Relaxed crystal structures

NbBr5 (P-1), relaxed in r2SCAN+rVV10:
{"group": "P-1", "cell": {"a": 6.485, "b": 7.067, "c": 9.614, "alpha": 108.93, "beta": 90.89, "gamma": 116.16}, "sites": [["Nb", "2i", 0.1073, 0.2225, 0.2237], ["Br", "2i", 0.0763, 0.8139, 0.5621], ["Br", "2i", 0.1237, 0.6157, 0.8517], ["Br", "2i", 0.2479, 0.1873, 0.9547], ["Br", "2i", 0.3105, 0.0051, 0.2484], ["Br", "2i", 0.4559, 0.5861, 0.3347]]}

Cs2NbBr6 (Fm-3m), relaxed in r2SCAN+rVV10:
{"group": "Fm-3m", "cell": {"a": 10.69}, "sites": [["Nb", "4a", 0, 0, 0], ["Cs", "8c", 0.25, 0.25, 0.25], ["Br", "24e", 0.2417, 0, 0]]}

NbNBr2 (P4bm), relaxed in r2SCAN+rVV10:
{"group": "P4bm", "cell": {"a": 7.047, "c": 4.107}, "sites": [["Nb", "2a", 0, 0, 0.0875], ["N", "2a", 0, 0, 0.5022], ["Br", "4c", 0.1757, 0.6757, -0.0373]]}

PtNbNBr4 (P4), relaxed in r2SCAN+rVV10:
{"group": "P4", "cell": {"a": 6.811, "c": 4.065}, "sites": [["Nb", "1a", 0, 0, 0.12], ["N", "1a", 0, 0, 0.5408], ["Pt", "1b", 0.5, 0.5, 0.0754], ["Br", "4d", 0.3302, 0.1891, -0.0225]]}

PtNbNBr4 (C2), relaxed in r2SCAN+rVV10:
{"group": "C2", "cell": {"a": 13.139, "b": 4.067, "c": 7.045, "beta": 105.6}, "sites": [["Nb", "2a", 0, 0.1, 0], ["N", "2a", 0, 0.521, 0], ["Pt", "2b", 0, 0.0207, 0.5], ["Br", "4c", 0.1436, 0.0114, 0.3378], ["Br", "4c", 0.1452, 0.0168, 0.8057]]}

NbBr3 (P63/mcm), relaxed in r2SCAN+rVV10:
{"group": "P6_3/mcm", "cell": {"a": 6.65, "c": 6.08}, "sites": [["Nb", "2b", 0, 0, 0], ["Br", "6g", 0.3239, 0, 0.25]]}

AuNbO2Br4 (I4/m), relaxed in r2SCAN+rVV10:
{"group": "I4/m", "cell": {"a": 7.168, "c": 7.552}, "sites": [["Nb", "2a", 0, 0, 0], ["Au", "2b", 0, 0, 0.5], ["O", "4e", 0, 0, 0.2432], ["Br", "8h", 0.3283, 0.1569, 0]]}

AuNbO2Br4 (P42/mmc), relaxed in r2SCAN+rVV10:
{"group": "P4_2/mmc", "cell": {"a": 9.736, "c": 5.77}, "sites": [["Nb", "2e", 0, 0, 0.25], ["Au", "2c", 0, 0.5, 0], ["O", "4j", 0.1274, 0, 0], ["Br", "8q", 0.1732, 0.3208, 0]]}

AgNbBr6 (R-3), relaxed in r2SCAN+rVV10:
{"group": "R-3", "cell": {"a": 6.552, "c": 18.092}, "sites": [["Nb", "3a", 0, 0, 0], ["Ag", "3b", 0, 0, 0.5], ["Br", "18f", 0.3256, 0.307, 0.0799]]}
